Relaxed structures from a DFT study of Sc in place of Al paired with a vacancy of N at the 180° domain wall on (10-10) in wurtzite AlN

They can include metastable forms and reference structures, such as a clean host or a free molecule. Learned potentials proposed many of the starting structures, and made any amorphous part.

The defect with the wall at one place (Al107N107Sc, charge +1), relaxed in r2SCAN+rVV10:
215
Lattice="9.9454 0 0 0 9.3111 0 -0.0006 1.5534 24.2525" pbc="T T T"
N 2.725 2.241 0.942
Al 4.644 2.241 0.945
N 7.697 2.241 0.94
Al 9.616 2.241 0.941
N 2.725 5.346 0.942
Al 4.644 5.346 0.945
N 7.697 5.346 0.94
Al 9.616 5.346 0.941
N 2.725 8.449 0.943
Al 4.644 8.449 0.945
N 7.697 8.449 0.941
Al 9.616 8.449 0.943
N 0.255 0.69 1.81
Al 2.142 0.69 1.798
N 5.227 0.69 1.814
Al 7.114 0.69 1.798
N 0.255 3.794 1.806
Al 2.142 3.794 1.796
N 5.227 3.794 1.812
Al 7.114 3.794 1.796
N 0.255 6.897 1.81
Al 2.142 6.897 1.798
N 5.227 6.897 1.814
Al 7.114 6.897 1.798
N 2.732 0.69 3.602
Al 4.627 0.69 3.601
N 7.705 0.69 3.601
Al 9.599 0.691 3.596
N 2.734 3.794 3.598
Al 4.627 3.794 3.599
N 7.704 3.794 3.598
Al 9.598 3.794 3.59
N 2.732 6.897 3.602
Al 4.627 6.897 3.601
N 7.705 6.897 3.601
Al 9.599 6.896 3.596
N 0.246 2.245 4.485
Al 2.143 2.244 4.481
N 5.218 2.242 4.495
Al 7.115 2.243 4.483
N 0.246 5.342 4.485
Al 2.143 5.343 4.481
N 5.218 5.345 4.495
Al 7.115 5.344 4.483
N 0.246 8.449 4.488
Al 2.143 8.449 4.483
N 5.217 8.449 4.497
Al 7.115 8.449 4.484
N 2.732 2.246 6.284
Al 4.628 2.245 6.277
N 7.699 2.244 6.285
Al 9.595 2.251 6.263
N 2.732 5.342 6.284
Al 4.628 5.343 6.277
N 7.7 5.343 6.285
Al 9.595 5.336 6.263
N 2.727 8.449 6.29
Al 4.626 8.449 6.279
N 7.701 8.449 6.286
Al 9.598 8.449 6.267
N 0.24 0.702 7.153
Al 2.134 0.698 7.153
N 5.213 0.691 7.183
Al 7.11 0.692 7.164
N 0.241 3.794 7.179
Al 2.139 3.794 7.17
N 5.214 3.794 7.186
Al 7.111 3.794 7.173
N 0.24 6.885 7.153
Al 2.134 6.889 7.153
N 5.213 6.897 7.183
Al 7.11 6.896 7.164
Al 9.591 0.711 8.925
Al 9.591 6.877 8.925
N 2.733 0.706 8.97
Al 4.625 0.709 8.961
N 7.691 0.686 8.972
N 2.725 3.794 8.974
Al 4.627 3.794 8.969
N 7.7 3.794 8.975
Al 9.596 3.794 8.963
N 2.733 6.882 8.97
Al 4.625 6.879 8.961
N 7.691 6.901 8.972
N 0.284 8.449 9.727
Al 2.132 8.449 9.748
Al 7.074 8.449 9.838
N 0.232 2.239 9.87
Al 2.126 2.25 9.859
N 5.217 2.243 9.876
Al 7.111 2.244 9.861
N 0.232 5.349 9.87
Al 2.126 5.338 9.859
N 5.217 5.345 9.876
Al 7.111 5.344 9.861
N 5.161 8.449 9.866
N 2.746 2.251 11.648
N 2.746 5.338 11.648
N 7.703 2.235 11.664
Al 4.625 2.263 11.665
Al 9.596 2.268 11.673
Al 4.625 5.325 11.665
Al 9.596 5.32 11.673
N 7.702 5.353 11.664
Al 4.725 8.45 11.679
N 7.54 8.45 11.664
Sc 9.61 8.45 11.678
N 0.231 3.794 12.542
Al 2.144 3.794 12.54
N 5.215 3.794 12.546
Al 7.133 3.794 12.541
Al 7.077 6.876 12.547
Al 7.077 10.024 12.547
N 0.311 6.784 12.603
Al 2.199 6.848 12.579
N 5.136 6.885 12.565
N 5.136 10.014 12.565
N 0.311 10.116 12.603
Al 2.2 10.052 12.579
Al 0.332 3.795 14.43
N 2.256 3.795 14.41
Al 5.322 3.795 14.433
N 7.241 3.795 14.412
N 2.297 6.904 14.438
N 7.213 6.894 14.409
N 2.297 9.996 14.438
N 7.214 10.005 14.409
Al 0.372 6.879 14.468
Al 5.294 6.894 14.457
Al 0.372 10.021 14.468
Al 5.294 10.006 14.457
Al 7.814 2.242 15.289
N 9.703 2.248 15.308
Al 2.852 2.258 15.303
N 4.732 2.253 15.303
Al 2.852 5.331 15.304
N 4.732 5.336 15.303
Al 7.814 5.347 15.289
N 9.703 5.341 15.308
N 4.738 8.45 15.311
Al 7.809 8.45 15.278
N 9.707 8.45 15.281
Al 2.862 8.45 15.319
Al 0.354 2.248 17.107
N 2.25 2.245 17.085
Al 5.331 2.246 17.104
N 7.224 2.243 17.079
Al 0.354 5.342 17.107
N 2.25 5.345 17.085
Al 5.331 5.344 17.104
N 7.224 5.346 17.079
Al 0.351 8.45 17.099
N 2.246 8.45 17.09
Al 5.337 8.45 17.108
N 7.23 8.45 17.074
Al 2.838 3.795 17.989
N 4.735 3.795 17.983
Al 7.81 3.795 17.982
N 9.707 3.795 17.986
Al 2.837 6.897 17.987
N 4.736 6.898 17.979
Al 7.811 6.898 17.98
N 9.709 6.898 17.977
Al 2.837 10.004 17.987
N 4.736 10.003 17.979
Al 7.812 10.003 17.98
N 9.709 10.002 17.977
Al 0.349 3.795 19.783
N 2.247 3.795 19.772
Al 5.322 3.795 19.781
N 7.219 3.795 19.768
Al 0.349 6.899 19.778
N 2.247 6.898 19.77
Al 5.322 6.898 19.779
N 7.22 6.899 19.765
Al 0.349 10.002 19.778
N 2.247 10.003 19.77
Al 5.322 10.003 19.779
N 7.22 10.002 19.765
Al 2.839 2.243 20.664
N 4.733 2.243 20.664
Al 7.811 2.243 20.66
N 9.705 2.242 20.663
Al 2.839 5.347 20.664
N 4.733 5.347 20.664
Al 7.811 5.347 20.66
N 9.705 5.348 20.663
Al 2.839 8.451 20.662
N 4.733 8.451 20.663
Al 7.811 8.451 20.659
N 9.706 8.451 20.662
N 7.211 2.243 22.449
N 7.211 5.347 22.449
N 7.211 8.451 22.448
Al 0.351 2.243 22.463
N 2.238 2.243 22.452
Al 5.324 2.243 22.464
Al 0.351 5.348 22.463
N 2.238 5.347 22.452
Al 5.324 5.347 22.464
Al 0.351 8.451 22.462
N 2.238 8.451 22.451
Al 5.324 8.451 22.463
Al 2.822 3.795 23.317
N 4.742 3.795 23.322
Al 7.794 3.795 23.315
N 9.713 3.795 23.319
Al 2.822 6.899 23.317
N 4.742 6.899 23.322
Al 7.794 6.899 23.315
N 9.713 6.899 23.32
Al 2.822 10.002 23.318
N 4.742 10.002 23.323
Al 7.794 10.002 23.316
N 9.714 10.002 23.321

The defect with the wall at one place (Al107N107Sc, charge +1), relaxed in r2SCAN+rVV10:
215
Lattice="9.9454 0 0 0 9.3111 0 -0.0006 1.5534 24.2525" pbc="T T T"
N 2.726 2.241 0.941
Al 4.645 2.241 0.944
N 7.698 2.241 0.94
Al 9.617 2.241 0.942
N 2.726 5.346 0.941
Al 4.645 5.346 0.944
N 7.698 5.346 0.94
Al 9.617 5.346 0.942
N 2.726 8.449 0.942
Al 4.645 8.449 0.945
N 7.698 8.449 0.941
Al 9.617 8.449 0.944
N 0.256 0.69 1.81
Al 2.143 0.69 1.798
N 5.229 0.69 1.813
Al 7.116 0.69 1.798
N 0.257 3.793 1.806
Al 2.144 3.794 1.796
N 5.229 3.793 1.811
Al 7.115 3.793 1.796
N 0.256 6.897 1.811
Al 2.143 6.897 1.798
N 5.229 6.897 1.813
Al 7.116 6.897 1.798
N 2.734 0.69 3.602
Al 4.628 0.69 3.6
N 7.706 0.69 3.6
Al 9.601 0.691 3.596
N 2.735 3.794 3.599
Al 4.629 3.794 3.598
N 7.706 3.794 3.597
Al 9.6 3.794 3.59
N 2.734 6.897 3.602
Al 4.628 6.897 3.6
N 7.706 6.897 3.601
Al 9.601 6.896 3.596
N 0.248 2.246 4.485
Al 2.146 2.244 4.482
N 5.219 2.243 4.494
Al 7.117 2.243 4.482
N 0.248 5.342 4.485
Al 2.146 5.344 4.483
N 5.219 5.345 4.494
Al 7.117 5.344 4.482
N 0.247 8.449 4.488
Al 2.145 8.449 4.484
N 5.219 8.449 4.496
Al 7.117 8.449 4.484
N 2.733 2.245 6.285
Al 4.63 2.245 6.276
N 7.702 2.245 6.284
Al 9.598 2.251 6.263
N 2.733 5.343 6.285
Al 4.63 5.342 6.276
N 7.702 5.342 6.284
Al 9.598 5.336 6.263
N 2.73 8.449 6.29
Al 4.628 8.449 6.278
N 7.703 8.449 6.286
Al 9.601 8.449 6.268
N 0.244 0.703 7.152
Al 2.137 0.696 7.158
N 5.216 0.692 7.181
Al 7.112 0.693 7.163
N 0.243 3.794 7.18
Al 2.141 3.794 7.172
N 5.216 3.794 7.185
Al 7.113 3.794 7.173
N 0.244 6.885 7.152
Al 2.137 6.892 7.158
N 5.216 6.896 7.181
Al 7.112 6.894 7.163
Al 9.596 0.713 8.922
Al 9.596 6.875 8.922
N 2.734 0.702 8.974
Al 4.625 0.709 8.957
N 7.698 0.691 8.97
N 2.727 3.794 8.976
Al 4.627 3.794 8.967
N 7.701 3.794 8.975
Al 9.596 3.794 8.963
N 2.734 6.886 8.974
Al 4.625 6.879 8.957
N 7.698 6.897 8.97
N 0.282 8.45 9.725
Al 2.14 8.45 9.784
N 5.179 8.45 9.849
Al 7.09 8.45 9.827
N 0.235 2.239 9.874
Al 2.131 2.248 9.864
N 5.217 2.243 9.875
Al 7.114 2.245 9.866
N 0.235 5.349 9.874
Al 2.131 5.34 9.864
N 5.217 5.345 9.875
Al 7.114 5.343 9.866
N 2.735 2.244 11.656
N 7.697 2.243 11.667
Al 4.626 2.259 11.659
Al 9.597 2.274 11.671
N 2.735 5.344 11.656
Al 4.626 5.33 11.659
N 7.697 5.346 11.667
Al 9.597 5.314 11.671
Al 4.861 8.45 11.67
N 7.514 8.45 11.666
Sc 9.609 8.45 11.666
N 0.243 3.794 12.573
Al 2.131 3.794 12.568
N 5.214 3.794 12.567
Al 7.108 3.794 12.567
N 0.286 6.782 12.641
Al 2.145 6.842 12.599
N 5.18 6.876 12.581
Al 7.088 6.864 12.585
N 5.18 10.023 12.581
Al 7.088 10.035 12.585
N 0.286 10.117 12.641
Al 2.145 10.057 12.599
N 2.735 3.794 14.352
Al 4.626 3.794 14.375
N 7.71 3.794 14.354
Al 9.599 3.794 14.383
N 2.743 6.902 14.366
Al 4.624 6.896 14.398
N 7.709 6.894 14.357
Al 9.598 6.873 14.418
N 2.743 9.997 14.366
Al 4.624 10.004 14.398
N 7.709 10.006 14.357
Al 9.598 10.026 14.418
N 5.209 2.246 15.235
Al 7.128 2.249 15.24
Al 2.151 2.251 15.246
Al 2.151 5.338 15.246
N 5.209 5.343 15.236
Al 7.128 5.339 15.24
N 0.23 8.45 15.236
Al 2.147 8.45 15.242
N 5.216 8.45 15.232
Al 7.134 8.45 15.236
N 0.235 2.257 15.263
N 0.235 5.331 15.263
Al 0.342 2.248 17.14
N 2.264 2.243 17.111
Al 5.311 2.244 17.124
N 7.231 2.244 17.107
Al 0.342 5.341 17.14
N 2.264 5.346 17.111
Al 5.311 5.345 17.124
N 7.231 5.345 17.107
Al 0.336 8.45 17.129
Al 5.317 8.45 17.123
N 2.256 8.45 17.105
N 7.236 8.45 17.103
Al 2.845 3.795 17.982
N 4.73 3.795 17.982
Al 7.813 3.795 17.98
N 9.699 3.795 17.996
Al 2.842 6.899 17.978
N 4.729 6.9 17.978
Al 7.813 6.897 17.977
N 9.7 6.898 17.984
Al 2.842 10.001 17.978
N 4.729 10.001 17.978
Al 7.813 10.003 17.977
N 9.7 10.002 17.984
Al 0.352 3.795 19.791
N 2.248 3.795 19.771
Al 5.325 3.795 19.784
N 7.22 3.795 19.77
Al 0.352 6.899 19.785
N 2.248 6.899 19.768
Al 5.325 6.899 19.781
N 7.22 6.899 19.767
Al 0.352 10.002 19.785
N 2.248 10.002 19.768
Al 5.325 10.002 19.781
N 7.22 10.002 19.767
Al 2.838 2.242 20.661
N 4.733 2.242 20.662
Al 7.81 2.242 20.66
N 9.706 2.241 20.665
Al 2.838 5.347 20.661
N 4.733 5.347 20.662
Al 7.81 5.347 20.66
N 9.706 5.348 20.665
Al 2.838 8.45 20.66
N 4.733 8.45 20.661
Al 7.81 8.45 20.659
N 9.706 8.45 20.663
N 7.211 2.243 22.45
N 7.211 5.347 22.45
N 2.239 8.451 22.45
N 7.212 8.451 22.449
Al 0.353 2.242 22.465
N 2.239 2.243 22.451
Al 5.325 2.243 22.463
Al 0.353 5.347 22.465
N 2.239 5.347 22.451
Al 5.325 5.347 22.463
Al 0.352 8.451 22.464
Al 5.325 8.451 22.463
Al 2.823 3.795 23.316
N 4.742 3.795 23.32
Al 7.795 3.795 23.315
N 9.715 3.795 23.32
Al 2.823 6.899 23.316
N 4.742 6.899 23.321
Al 7.795 6.899 23.315
N 9.714 6.899 23.32
Al 2.823 10.002 23.317
N 4.742 10.002 23.321
Al 7.795 10.002 23.316
N 9.715 10.002 23.322
